Relaxed point defects in Ga7AlP8 (F-43m)

Each is one defect in a periodic cell, named by the atoms that it adds and removes. Nearby atoms may have rearranged, and its site needn't be the most stable one. Unless it was free, the lattice is the bulk crystal's, which may come from another functional.

Cr in place of one Ga atom (Al4CrGa27P32, charge +3, atomic moments summing to 3.2 μB), loosely relaxed in r2SCAN:
64
Lattice="0 10.912 0 -10.912 0 0 0 0 10.912" pbc="T T T"
Al -0.021 5.45 0.003
P -6.809 1.359 1.361
P -1.332 1.396 1.37
P -9.567 4.062 1.392
P -4.1 4.093 1.358
P -6.832 6.807 1.361
P -1.371 6.832 1.361
P -9.545 9.539 1.359
P -4.087 9.545 1.364
Ga -2.721 0.001 2.725
Cr -10.908 2.736 2.747
Ga -5.452 2.738 2.717
Ga -8.174 5.461 2.745
Ga -2.736 5.479 2.699
Ga -10.902 8.188 2.716
Ga -5.447 8.186 2.723
Ga -8.166 10.91 2.699
P -9.548 1.386 4.071
P -4.095 1.361 4.09
P -6.809 4.093 4.094
P -1.347 4.099 4.073
P -9.542 6.831 4.097
P -4.096 6.812 4.098
P -6.824 9.546 4.094
P -1.364 9.542 4.089
Ga -5.443 0.003 5.449
Ga -2.724 8.194 5.444
Ga -2.727 2.725 5.456
Ga -8.164 2.754 5.456
Ga -10.883 5.476 5.459
Al -5.455 5.459 5.463
Ga -8.172 8.19 5.459
Al -0.001 10.908 5.456
P -6.823 1.358 6.819
P -1.363 1.364 6.821
P -9.544 4.093 6.825
P -4.09 4.089 6.822
P -6.822 6.82 6.827
P -1.369 6.817 6.817
P -9.547 9.541 6.823
P -4.092 9.545 6.821
Ga -2.723 0.009 8.172
Ga -10.903 2.737 8.176
Ga -5.446 2.727 8.182
Ga -8.179 5.469 8.181
Ga -2.725 5.463 8.174
Ga -10.906 8.184 8.183
Ga -5.453 8.188 8.175
Ga -8.173 10.906 8.175
P -9.545 1.356 9.535
P -1.37 4.091 9.533
P -4.095 6.82 9.543
P -6.822 9.536 9.543
P -1.369 9.55 9.55
P -4.094 1.352 9.556
P -6.832 4.091 9.557
P -9.555 6.802 9.563
Ga -8.174 2.708 10.904
Ga -2.732 2.752 10.889
Ga -5.449 5.465 10.899
Ga -8.179 8.184 10.896
Ga -2.725 8.19 10.902
Ga -10.885 10.911 10.895
Al -5.457 10.901 10.906

Cr in place of one Ga atom (Al4CrGa27P32, charge +1, atomic moments summing to 1.9 μB), loosely relaxed in r2SCAN:
64
Lattice="0 10.912 0 -10.912 0 0 0 0 10.912" pbc="T T T"
Cr -10.907 0.007 0.025
Ga -8.182 2.73 0.027
Al -0.01 5.45 0.001
Ga -2.729 8.183 0.008
Al -5.462 10.903 0.001
P -1.343 1.365 1.34
P -9.548 9.571 1.341
P -6.809 1.367 1.365
P -9.546 4.103 1.365
P -4.091 4.091 1.365
P -6.821 6.821 1.365
P -1.368 6.816 1.359
P -4.096 9.545 1.359
Ga -8.169 0.035 2.739
Ga -10.878 2.743 2.739
Ga -5.453 2.735 2.73
Ga -8.177 5.459 2.73
Ga -2.734 5.464 2.728
Ga -5.449 8.178 2.728
Ga -0.019 8.177 2.729
Ga -2.735 10.894 2.729
P -9.554 1.358 4.106
P -4.091 1.363 4.085
P -6.823 4.089 4.091
P -1.371 4.091 4.084
P -9.55 6.821 4.085
P -4.104 6.808 4.098
P -6.821 9.541 4.085
P -1.368 9.544 4.092
Ga -2.735 2.734 5.448
Ga -8.178 8.177 5.448
Ga -2.735 8.177 5.444
Ga -5.462 0.007 5.456
Ga -8.183 2.73 5.456
Ga -10.906 5.449 5.456
Al -5.465 5.447 5.46
Al -0.009 10.903 5.458
P -6.834 1.362 6.827
P -1.372 1.366 6.806
P -9.55 4.078 6.828
P -4.096 4.088 6.818
P -6.824 6.816 6.818
P -1.369 6.822 6.816
P -9.547 9.54 6.806
P -4.09 9.543 6.816
Ga -2.739 0.029 8.17
Ga -5.462 2.729 8.177
Ga -0.03 2.727 8.178
Ga -8.183 5.45 8.177
Ga -2.736 5.46 8.171
Ga -10.883 8.173 8.17
Ga -5.452 8.176 8.172
Ga -8.183 10.881 8.177
P -4.11 1.358 9.547
P -6.833 4.079 9.544
P -1.373 4.101 9.538
P -9.555 6.802 9.547
P -4.09 6.823 9.545
P -6.811 9.539 9.539
P -9.581 1.329 9.58
P -1.324 9.588 9.562
Ga -2.744 2.741 10.874
Ga -5.462 5.45 10.9
Ga -8.173 8.168 10.875

Cr in place of one Ga atom (Al4CrGa27P32, charge -1, atomic moments summing to 3.1 μB), relaxed in r2SCAN:
64
Lattice="0 10.912 0 -10.912 0 0 0 0 10.912" pbc="T T T"
Ga -2.697 2.698 0.013
Ga -5.44 5.446 0.007
Al -10.887 5.456 -0.001
Ga -2.725 8.18 0.001
Al -5.469 10.91 0.009
P -1.327 1.307 1.342
P -9.533 4.114 1.339
P -9.543 9.543 1.348
P -6.833 1.373 1.359
P -4.067 4.084 1.37
P -6.804 6.821 1.361
P -1.36 6.815 1.363
P -4.099 9.54 1.358
Ga -8.21 0.019 2.732
Ga -2.711 0.001 2.695
Ga -5.456 2.731 2.723
Cr -0.008 2.732 2.721
Ga -8.198 5.462 2.698
Ga -10.906 8.187 2.723
Ga -5.448 8.182 2.72
Ga -2.698 5.442 2.757
P -9.588 1.347 4.107
P -4.068 1.377 4.078
P -6.833 4.095 4.081
P -1.327 4.112 4.146
P -9.544 6.826 4.096
P -4.099 6.81 4.098
P -1.369 9.544 4.087
P -6.81 9.56 4.081
Ga -5.442 0.022 5.434
Ga -8.211 2.722 5.435
Ga -8.176 8.197 5.444
Ga -2.733 8.186 5.449
Ga -2.71 2.759 5.452
Al -5.469 5.445 5.455
Ga -0.01 5.489 5.481
Al -0.003 10.899 5.466
P -6.811 1.375 6.807
P -1.368 1.366 6.821
P -9.543 4.106 6.824
P -4.099 4.096 6.825
P -6.819 6.827 6.814
P -1.373 6.844 6.838
P -9.541 9.543 6.823
P -4.1 9.558 6.808
Ga -8.176 0.01 8.17
Ga -2.733 0.006 8.179
Ga -10.907 2.731 8.179
Ga -5.447 2.733 8.184
Ga -8.172 5.46 8.189
Ga -2.724 5.453 8.186
Ga -10.9 8.185 8.181
Ga -5.45 8.187 8.178
P -9.545 1.359 9.54
P -6.803 4.093 9.544
P -9.544 6.825 9.542
P -4.092 6.817 9.549
P -1.374 9.528 9.522
P -6.819 9.551 9.538
P -4.098 1.356 9.557
P -1.359 4.092 9.551
Ga -8.197 2.756 10.904
Ga -8.172 8.178 10.906
Ga -0.01 10.885 10.877

Cr in place of one Ga atom (Al4CrGa27P32, charge -3, atomic moments summing to 3.3 μB), relaxed in r2SCAN:
64
Lattice="0 10.912 0 -10.912 0 0 0 0 10.912" pbc="T T T"
Ga -0.03 0.009 0.004
Ga -2.715 2.687 0.004
Ga -8.203 2.76 0.017
Al -10.875 5.428 0.025
Ga -5.446 5.448 0.007
Ga -8.193 8.177 0.002
Ga -2.726 8.178 0.003
Al -5.457 10.904 0.001
P -1.366 1.35 1.345
P -6.815 1.365 1.356
P -9.534 4.1 1.353
P -4.073 4.095 1.359
P -6.809 6.824 1.363
P -1.354 6.812 1.361
P -4.105 9.539 1.351
P -9.548 9.561 1.354
Ga -2.715 0.01 2.684
Ga -5.445 2.732 2.723
Cr 0 2.724 2.724
Ga -8.204 5.438 2.695
Ga -10.9 8.186 2.722
Ga -5.448 8.181 2.718
Ga -8.196 0.014 2.759
Ga -2.715 5.448 2.769
P -9.531 1.353 4.103
P -4.074 1.374 4.081
P -6.816 4.098 4.089
P -1.363 4.105 4.101
P -9.553 6.816 4.088
P -4.11 6.833 4.095
P -6.8 9.543 4.089
P -1.352 9.562 4.082
Al -10.874 0.016 5.438
Ga -5.437 0.012 5.443
Ga -8.196 2.697 5.442
Ga -2.714 2.77 5.443
Ga -0.032 5.449 5.444
Ga -8.193 8.185 5.45
Ga -2.723 8.193 5.443
Al -5.457 5.452 5.461
P -6.8 1.366 6.823
P -1.352 1.372 6.806
P -9.548 4.101 6.806
P -4.104 4.103 6.827
P -6.818 6.825 6.822
P -1.362 6.839 6.826
P -9.552 9.548 6.818
P -4.087 9.558 6.808
Ga -8.194 0.005 8.181
Ga -2.723 0.011 8.175
Ga -10.899 2.733 8.181
Ga -5.447 2.737 8.184
Ga -8.193 5.452 8.191
Ga -2.726 5.451 8.188
Ga -10.896 8.183 8.183
Ga -5.44 8.186 8.181
P -4.111 1.359 9.533
P -6.808 4.091 9.542
P -9.561 6.821 9.546
P -4.095 6.82 9.546
P -6.819 9.545 9.54
P -1.362 9.538 9.528
P -9.552 1.367 9.55
P -1.354 4.093 9.553

Cr in place of one Ga atom (Al4CrGa27P32, charge -2, atomic moments summing to 3.6 μB), relaxed in r2SCAN:
64
Lattice="0 10.912 0 -10.912 0 0 0 0 10.912" pbc="T T T"
Ga -0.032 0.012 0.004
Ga -2.718 2.688 0.001
Ga -8.196 2.763 0.015
Al -10.886 5.428 0.026
Ga -5.453 5.449 0.004
Ga -8.191 8.177 0.003
Al -5.461 10.906 0.001
P -1.367 1.358 1.342
P -6.821 1.363 1.358
P -9.533 4.098 1.356
P -4.076 4.092 1.362
P -6.81 6.824 1.365
P -1.365 6.814 1.364
P -4.096 9.536 1.355
P -9.544 9.56 1.36
Ga -2.707 0.02 2.68
Ga -5.452 2.731 2.723
Cr 0 2.726 2.737
Ga -8.196 5.44 2.691
Ga -10.906 8.186 2.722
Ga -5.45 8.184 2.717
Ga -8.189 0.016 2.759
Ga -2.719 5.453 2.766
P -9.524 1.343 4.111
P -4.073 1.37 4.084
P -6.821 4.095 4.09
P -1.371 4.116 4.1
P -9.544 6.815 4.092
P -4.109 6.833 4.1
P -6.799 9.542 4.086
P -1.358 9.562 4.08
Al -10.88 0.015 5.438
Ga -5.442 0.012 5.442
Ga -8.188 2.695 5.438
Ga -2.708 2.772 5.435
Ga -0.032 5.451 5.443
Ga -8.182 8.19 5.446
Ga -2.718 8.195 5.441
Al -5.462 5.452 5.459
P -6.799 1.368 6.824
P -1.357 1.373 6.804
P -9.544 4.094 6.806
P -4.096 4.099 6.829
P -6.826 6.82 6.823
P -1.362 6.839 6.825
P -9.548 9.542 6.823
P -4.085 9.554 6.812
Ga -8.183 0.008 8.175
Ga -2.718 0.013 8.171
Ga -10.905 2.732 8.179
Ga -5.449 2.736 8.182
Ga -8.191 5.45 8.188
Ga -2.717 5.457 8.182
Ga -10.9 8.182 8.185
Ga -5.452 8.188 8.177
P -4.108 1.355 9.534
P -6.81 4.089 9.541
P -4.092 6.817 9.547
P -6.826 9.543 9.545
P -1.361 9.542 9.527
P -9.544 1.363 9.552
P -1.364 4.089 9.553
P -9.56 6.813 9.552
Ga -2.718 8.183 10.907

Cr in place of one Ga atom (Al4CrGa27P32, atomic moments summing to 2.5 μB), loosely relaxed in r2SCAN:
64
Lattice="0 10.912 0 -10.912 0 0 0 0 10.912" pbc="T T T"
Ga -10.894 0.013 0.008
Al -5.459 0 0.008
Ga -2.714 2.741 0.005
P -9.525 4.116 1.336
P -6.803 6.835 1.35
P -6.824 1.374 1.36
P -1.372 1.355 1.404
P -4.094 4.095 1.36
P -1.353 6.82 1.357
P -9.541 9.543 1.361
P -4.093 9.542 1.358
Ga -8.2 0.021 2.72
Cr -10.909 2.738 2.707
Ga -5.452 2.728 2.726
Ga -2.712 5.448 2.714
Ga -8.166 5.474 2.704
Ga -10.908 8.185 2.726
Ga -5.446 8.185 2.722
Ga -2.743 10.894 2.736
P -9.612 1.355 4.102
P -4.1 1.358 4.097
P -1.367 4.044 4.094
P -6.824 4.095 4.08
P -9.539 6.819 4.084
P -4.088 6.805 4.092
P -1.368 9.535 4.094
P -6.825 9.556 4.085
Ga -8.198 2.736 5.436
Ga -10.895 5.444 5.44
Ga -2.741 2.719 5.472
Al -5.459 5.447 5.454
Ga -8.181 8.188 5.451
Ga -2.73 8.175 5.453
Ga -5.459 10.91 5.456
Al -0.018 10.889 5.478
P -6.824 1.369 6.812
P -1.368 1.361 6.832
P -9.541 4.095 6.824
P -4.092 4.097 6.824
P -6.812 6.826 6.81
P -1.357 6.812 6.81
P -9.542 9.542 6.824
P -4.089 9.548 6.818
Ga -8.181 0.003 8.179
Ga -2.73 0.002 8.191
Ga -10.908 2.729 8.182
Ga -5.446 2.733 8.181
Ga -8.174 5.471 8.178
Ga -2.719 5.455 8.18
Ga -10.901 8.185 8.181
Ga -5.451 8.188 8.179
P -9.538 1.371 9.547
P -6.802 4.106 9.531
P -1.353 4.098 9.546
P -9.543 6.829 9.538
P -4.082 6.826 9.54
P -6.812 9.556 9.54
P -4.089 1.362 9.561
P -1.358 9.555 9.553
Ga -8.165 2.75 10.891
Al -10.892 5.465 10.902
Ga -5.445 5.466 10.901
Ga -8.174 8.189 10.897
Ga -2.72 8.186 10.911

Cr in place of one Ga atom (Al4CrGa27P32, charge +1, atomic moments summing to 2.1 μB), relaxed in HSE06:
64
Lattice="0 10.912 0 -10.912 0 0 0 0 10.912" pbc="T T T"
Ga -8.184 2.728 0.016
Al -0.01 5.452 0.003
Ga -2.737 8.176 0.008
Al -5.46 10.903 0.003
Cr -0.018 10.893 0.012
P -1.349 1.368 1.347
P -9.544 9.562 1.347
P -6.812 1.366 1.359
P -9.547 4.1 1.359
P -4.089 4.089 1.364
P -6.823 6.823 1.364
P -1.365 6.821 1.361
P -4.092 9.547 1.361
Ga -8.173 0.034 2.736
Ga -10.879 2.739 2.736
Ga -5.455 2.731 2.727
Ga -8.181 5.457 2.727
Ga -2.731 5.461 2.727
Ga -5.451 8.181 2.727
Ga -0.013 8.177 2.731
Ga -2.735 10.899 2.731
P -9.557 1.356 4.105
P -4.091 1.364 4.087
P -6.821 4.091 4.091
P -1.368 4.089 4.085
P -9.548 6.821 4.087
P -4.099 6.813 4.096
P -6.823 9.545 4.085
P -1.366 9.546 4.088
Ga -2.731 8.181 5.448
Ga -5.462 0.008 5.456
Ga -8.184 2.728 5.455
Ga -2.731 2.731 5.45
Ga -10.904 5.45 5.456
Al -5.462 5.45 5.458
Ga -8.181 8.181 5.45
Al -0.01 10.902 5.457
P -6.831 1.365 6.826
P -1.364 1.366 6.81
P -9.548 4.082 6.826
P -4.095 4.09 6.818
P -6.822 6.818 6.818
P -1.367 6.821 6.817
P -9.546 9.548 6.81
P -4.091 9.546 6.817
Ga -2.74 0.031 8.169
Ga -5.46 2.728 8.181
Ga -0.018 2.727 8.181
Ga -8.184 5.453 8.181
Ga -2.732 5.458 8.177
Ga -10.881 8.173 8.169
Ga -5.454 8.181 8.177
Ga -8.185 10.894 8.181
P -6.831 4.082 9.544
P -1.365 4.098 9.541
P -4.094 6.819 9.545
P -6.814 9.548 9.54
P -1.353 9.56 9.54
P -9.583 1.33 9.58
P -4.106 1.356 9.551
P -9.556 6.806 9.551
Ga -2.739 2.739 10.876
Ga -5.462 5.45 10.903
Ga -8.173 8.173 10.876

Cr in place of one Ga atom (Al4CrGa27P32, atomic moments summing to 2.6 μB), loosely relaxed in HSE06:
64
Lattice="0 10.912 0 -10.912 0 0 0 0 10.912" pbc="T T T"
Cr -10.898 0.014 0.003
Al -0.009 5.448 0.002
Ga -2.745 8.167 0.005
Al -5.464 10.903 0.003
P -1.382 1.324 1.377
P -6.827 1.365 1.351
P -9.548 4.084 1.351
P -4.092 4.085 1.361
P -6.827 6.82 1.361
P -1.372 6.81 1.365
P -9.587 9.531 1.377
P -4.102 9.54 1.365
Ga -8.196 0.009 2.717
Ga -10.903 2.716 2.717
Ga -5.46 2.721 2.72
Ga -8.192 5.453 2.719
Ga -2.733 5.451 2.728
Ga -5.462 8.179 2.728
Ga -0.012 8.166 2.741
Ga -2.747 10.899 2.742
P -9.557 1.355 4.098
P -4.098 1.363 4.092
P -6.818 4.095 4.08
P -1.366 4.084 4.086
P -9.549 6.814 4.092
P -4.1 6.811 4.096
P -6.828 9.547 4.086
P -1.372 9.54 4.098
Ga -5.456 0.005 5.449
Ga -8.181 2.731 5.443
Ga -10.907 5.456 5.449
Ga -2.724 2.72 5.454
Al -5.462 5.451 5.457
Ga -8.192 8.188 5.454
Ga -2.734 8.179 5.458
Al -0.01 10.903 5.46
P -6.807 1.373 6.802
P -1.357 1.365 6.824
P -9.538 4.105 6.802
P -4.085 4.094 6.813
P -6.819 6.827 6.813
P -1.364 6.82 6.822
P -4.093 9.548 6.823
P -9.548 9.555 6.824
Ga -8.171 0.024 8.166
Ga -2.718 0.004 8.193
Ga -10.887 2.741 8.166
Ga -5.447 2.73 8.177
Ga -8.183 5.465 8.178
Ga -2.725 5.454 8.187
Ga -10.909 8.194 8.194
Ga -5.459 8.187 8.186
P -9.516 1.395 9.516
P -6.807 4.104 9.533
P -1.357 4.083 9.541
P -4.099 6.813 9.545
P -6.828 9.556 9.541
P -4.1 1.354 9.551
P -9.559 6.813 9.551
P -1.372 9.541 9.597
Ga -8.169 2.743 10.886
Ga -2.722 2.716 10.899
Ga -5.456 5.456 10.903
Ga -8.195 8.19 10.899

Cr in place of one Ga atom (Al4CrGa27P32, charge -1, atomic moments summing to 3.2 μB), loosely relaxed in HSE06:
64
Lattice="0 10.912 0 -10.912 0 0 0 0 10.912" pbc="T T T"
Ga -2.714 2.697 0.009
Al -0.009 5.446 0.002
Ga -8.199 8.206 0.019
Al -5.461 10.909 0.003
P -4.088 4.093 1.35
P -1.379 1.321 1.374
P -6.82 1.37 1.36
P -9.55 4.077 1.357
P -6.824 6.819 1.363
P -1.36 6.832 1.356
P -4.097 9.541 1.361
P -9.509 9.554 1.436
Ga -2.74 0.004 2.734
Ga -5.449 2.728 2.717
Ga -0.013 2.696 2.71
Ga -8.192 5.45 2.72
Ga -2.719 5.458 2.713
Ga -10.888 8.19 2.728
Ga -5.453 8.179 2.727
Ga -8.157 10.906 2.753
P -9.549 1.36 4.101
P -4.103 1.363 4.097
P -6.82 4.089 4.084
P -1.355 4.093 4.083
P -9.548 6.809 4.098
P -4.093 6.806 4.091
P -6.804 9.539 4.109
P -1.367 9.541 4.091
Ga -2.723 2.728 5.444
Ga -5.457 0.003 5.452
Ga -8.188 2.733 5.455
Al -5.46 5.447 5.455
Ga 0.001 5.46 5.453
Ga -8.19 8.183 5.459
Ga -2.731 8.181 5.451
Al -0.01 10.908 5.457
P -6.809 1.37 6.805
P -1.365 1.37 6.815
P -9.552 4.108 6.81
P -4.089 4.09 6.815
P -6.822 6.814 6.818
P -1.367 6.818 6.82
P -4.114 9.541 6.801
P -9.551 9.553 6.821
Ga -8.178 0.026 8.173
Ga -10.88 2.719 8.18
Ga -5.459 2.733 8.183
Ga -8.196 5.467 8.191
Ga -2.725 5.451 8.188
Ga -5.463 8.183 8.185
Ga -0.027 8.209 8.196
Ga -2.755 10.905 8.154
P -9.519 1.381 9.516
P -4.104 1.36 9.544
P -6.814 4.108 9.546
P -1.362 4.076 9.544
P -4.103 6.81 9.544
P -6.825 9.553 9.545
P -1.436 9.56 9.512
P -9.566 6.83 9.559
Ga -8.183 2.721 10.877
Ga -5.458 5.461 10.907
Ga -2.731 8.191 10.883
Cr -10.904 10.875 10.911

Cr in place of one Ga atom (Al4CrGa27P32, charge -2, atomic moments summing to 3.7 μB), relaxed in HSE06:
64
Lattice="0 10.912 0 -10.912 0 0 0 0 10.912" pbc="T T T"
Ga -2.725 2.72 0.033
Al -0.006 5.449 0.002
Ga -8.194 8.187 0.035
Al -5.464 10.907 0.001
P -6.832 1.361 1.363
P -1.385 1.394 1.38
P -9.55 4.079 1.36
P -4.103 4.109 1.365
P -6.803 6.807 1.363
P -1.359 6.836 1.356
P -9.521 9.528 1.379
P -4.078 9.554 1.354
Ga -2.714 0.045 2.71
Ga -5.46 2.724 2.72
Ga -0.038 2.719 2.72
Ga -8.19 5.452 2.718
Ga -2.722 5.47 2.719
Ga -10.867 8.198 2.711
Ga -5.443 8.191 2.717
Ga -8.193 10.872 2.721
P -9.556 1.356 4.086
P -4.106 1.366 4.102
P -6.827 4.087 4.09
P -1.368 4.11 4.101
P -9.544 6.806 4.103
P -4.1 6.813 4.096
P -6.8 9.545 4.102
P -1.359 9.553 4.073
Ga -2.72 8.19 5.439
Ga -5.454 0.004 5.455
Ga -8.195 2.718 5.455
Ga -2.724 2.724 5.455
Al -5.464 5.446 5.459
Ga -10.909 5.457 5.454
Ga -8.188 8.19 5.455
Al -0.005 10.907 5.458
P -6.812 1.36 6.808
P -1.365 1.362 6.826
P -9.554 4.101 6.808
P -4.095 4.087 6.821
P -6.824 6.817 6.819
P -1.369 6.807 6.802
P -9.55 9.548 6.827
P -4.103 9.542 6.8
Ga -8.199 0.039 8.196
Ga -10.874 2.712 8.194
Ga -5.458 2.718 8.191
Ga -8.193 5.456 8.189
Ga -2.724 5.451 8.186
Ga -5.461 8.189 8.184
Ga -0.036 8.187 8.188
Ga -2.725 10.876 8.188
P -9.538 1.375 9.532
P -6.811 4.102 9.549
P -1.364 4.08 9.547
P -4.107 6.807 9.54
P -6.833 9.546 9.547
P -1.389 9.524 9.51
P -4.091 1.355 9.553
P -9.556 6.82 9.553
Ga -8.198 2.711 10.868
Ga -5.454 5.456 10.905
Ga -2.716 8.197 10.864
Cr -0.012 10.903 10.91

Cr in place of one Ga atom (Al4CrGa27P32, charge +3, atomic moments summing to 3.3 μB), loosely relaxed in HSE06:
64
Lattice="0 10.912 0 -10.912 0 0 0 0 10.912" pbc="T T T"
Ga -8.181 2.731 0.006
Ga -2.732 8.18 0.007
Cr -0.028 10.884 0.024
P -6.82 1.367 1.363
P -1.365 1.379 1.361
P -9.546 4.093 1.363
P -4.094 4.085 1.368
P -6.827 6.818 1.368
P -1.367 6.813 1.362
P -9.533 9.547 1.361
P -4.099 9.545 1.362
Ga -8.169 0.031 2.735
Ga -10.881 2.743 2.735
Ga -5.456 2.732 2.723
Ga -8.18 5.456 2.723
Ga -2.727 5.469 2.724
Ga -5.444 8.185 2.724
Ga -0.011 8.18 2.728
Ga -2.732 10.901 2.728
P -9.555 1.358 4.105
P -4.093 1.363 4.088
P -6.825 4.087 4.092
P -1.372 4.085 4.09
P -9.549 6.819 4.088
P -4.104 6.808 4.099
P -6.827 9.54 4.09
P -1.368 9.544 4.094
Ga -5.448 0.002 5.445
Ga -8.181 2.731 5.446
Ga -10.911 5.464 5.445
Ga -2.728 8.184 5.44
Al -0.001 0 5.459
Ga -2.727 2.732 5.452
Al -5.464 5.449 5.459
Ga -8.18 8.185 5.452
P -6.831 1.36 6.826
P -1.368 1.367 6.815
P -9.553 4.081 6.826
P -4.097 4.087 6.82
P -6.825 6.815 6.82
P -1.372 6.818 6.823
P -9.546 9.544 6.815
P -4.094 9.54 6.823
Ga -2.738 0.031 8.166
Ga -5.45 2.731 8.177
Ga -0.009 2.73 8.178
Ga -8.181 5.462 8.177
Ga -2.728 5.456 8.175
Ga -10.881 8.174 8.166
Ga -5.456 8.185 8.175
Ga -8.182 10.903 8.178
P -6.83 4.082 9.548
P -1.368 4.092 9.54
P -4.093 6.819 9.544
P -6.82 9.544 9.54
P -1.366 9.546 9.529
P -9.584 1.328 9.581
P -4.108 1.358 9.55
P -9.554 6.804 9.55
Al -5.464 0 10.907
Ga -2.738 2.743 10.878
Al 0 5.448 10.907
Ga -5.449 5.464 10.907
Ga -8.169 8.174 10.878

Cr in place of one Ga atom (Al4CrGa27P32, charge -3, atomic moments summing to 3.4 μB), relaxed in HSE06:
64
Lattice="0 10.912 0 -10.912 0 0 0 0 10.912" pbc="T T T"
Ga -2.729 2.721 0.029
Ga -8.191 8.183 0.029
Cr -0.005 10.907 0.001
P -6.824 1.365 1.352
P -1.388 1.392 1.377
P -9.547 4.088 1.352
P -4.107 4.108 1.364
P -6.804 6.805 1.364
P -1.36 6.83 1.354
P -9.521 9.524 1.377
P -4.083 9.553 1.354
Ga -2.722 0.041 2.72
Ga -5.465 2.722 2.732
Ga -0.037 2.72 2.719
Ga -8.19 5.448 2.731
Ga -2.726 5.464 2.725
Ga -10.871 8.19 2.72
Ga -5.448 8.186 2.725
Ga -8.191 10.876 2.719
P -9.556 1.356 4.085
P -4.105 1.371 4.11
P -6.823 4.089 4.097
P -1.364 4.112 4.102
P -9.541 6.807 4.11
P -4.093 6.819 4.097
P -6.801 9.548 4.102
P -1.361 9.551 4.078
Ga -8.196 2.715 5.445
Ga -2.726 2.726 5.448
Al -5.466 5.447 5.444
Ga -8.186 8.186 5.448
Ga -2.724 8.188 5.439
Ga -5.46 0.005 5.453
Ga -10.907 5.452 5.453
Al -0.009 10.904 5.451
P -6.814 1.364 6.809
P -1.363 1.366 6.819
P -9.548 4.098 6.81
P -4.097 4.092 6.811
P -6.82 6.815 6.811
P -1.37 6.807 6.803
P -9.546 9.549 6.818
P -4.106 9.542 6.803
Ga -8.199 0.032 8.203
Ga -10.881 2.713 8.204
Ga -5.457 2.721 8.193
Ga -2.732 5.449 8.193
Ga -8.191 5.455 8.193
Ga -5.464 8.18 8.194
Ga -0.035 8.184 8.192
Ga -2.728 10.877 8.192
P -9.534 1.378 9.537
P -6.806 4.106 9.547
P -1.368 4.086 9.549
P -4.1 6.812 9.548
P -6.827 9.545 9.549
P -1.38 9.532 9.516
P -4.091 1.361 9.553
P -9.551 6.821 9.554
Ga -8.195 2.716 10.86
Al -0.009 5.448 10.903
Ga -5.457 5.455 10.899
Ga -2.715 8.197 10.861
Al -5.465 10.904 10.903
